Relaxed point defects in CuGeSeAs (Pmn21)

Each is one defect in a periodic cell, named by the atoms that it adds and removes. Nearby atoms may have rearranged, and its site needn't be the most stable one. Unless it was free, the lattice is the bulk crystal's, which may come from another functional.

One Cu vacancy (As12Cu11Ge12Se12), relaxed in r2SCAN:
47
Lattice="0 7.8755 -5.6115 0 15.7509 0 11.8147 0 0" pbc="T T T"
Cu 0 22.675 -5.569
Cu 3.931 22.651 -5.563
Cu 7.884 22.651 -5.563
Cu 3.892 14.772 -5.527
Cu 7.923 14.772 -5.527
As 5.907 10.684 -4.254
Se 1.873 14.77 -4.265
Se 9.942 14.77 -4.265
As 1.954 18.56 -4.255
As 5.907 18.561 -4.25
As 9.86 18.56 -4.255
Se 1.966 6.932 -4.194
Se 5.907 6.928 -4.203
Se 9.848 6.932 -4.194
As 1.955 10.691 -4.24
As 9.86 10.691 -4.24
Se 5.907 14.799 -4.217
Ge 1.968 12.814 -2.974
Ge 9.846 12.814 -2.974
Ge 1.929 4.892 -2.938
Ge 5.907 4.897 -2.942
Ge 9.886 4.892 -2.938
Ge 5.907 12.778 -2.95
Cu 1.965 16.669 -2.808
Cu 5.907 16.72 -2.758
Cu 9.849 16.669 -2.808
Cu 1.916 8.863 -2.732
Cu 5.907 8.853 -2.747
Cu 9.899 8.863 -2.732
As 3.925 5.071 -1.443
As 7.89 5.071 -1.443
As 0 5.168 -1.393
Se 3.927 8.82 -1.397
Se 7.887 8.82 -1.397
As 3.932 12.938 -1.444
As 7.883 12.938 -1.444
As 0 12.958 -1.448
Se 0 16.722 -1.41
Se 3.925 16.695 -1.41
Se 7.89 16.695 -1.41
Se 0 8.794 -1.324
Ge 0 3.021 -0.171
Ge 0 10.845 -0.19
Ge 3.924 2.975 -0.145
Ge 7.891 2.975 -0.145
Ge 3.93 10.849 -0.143
Ge 7.885 10.849 -0.143
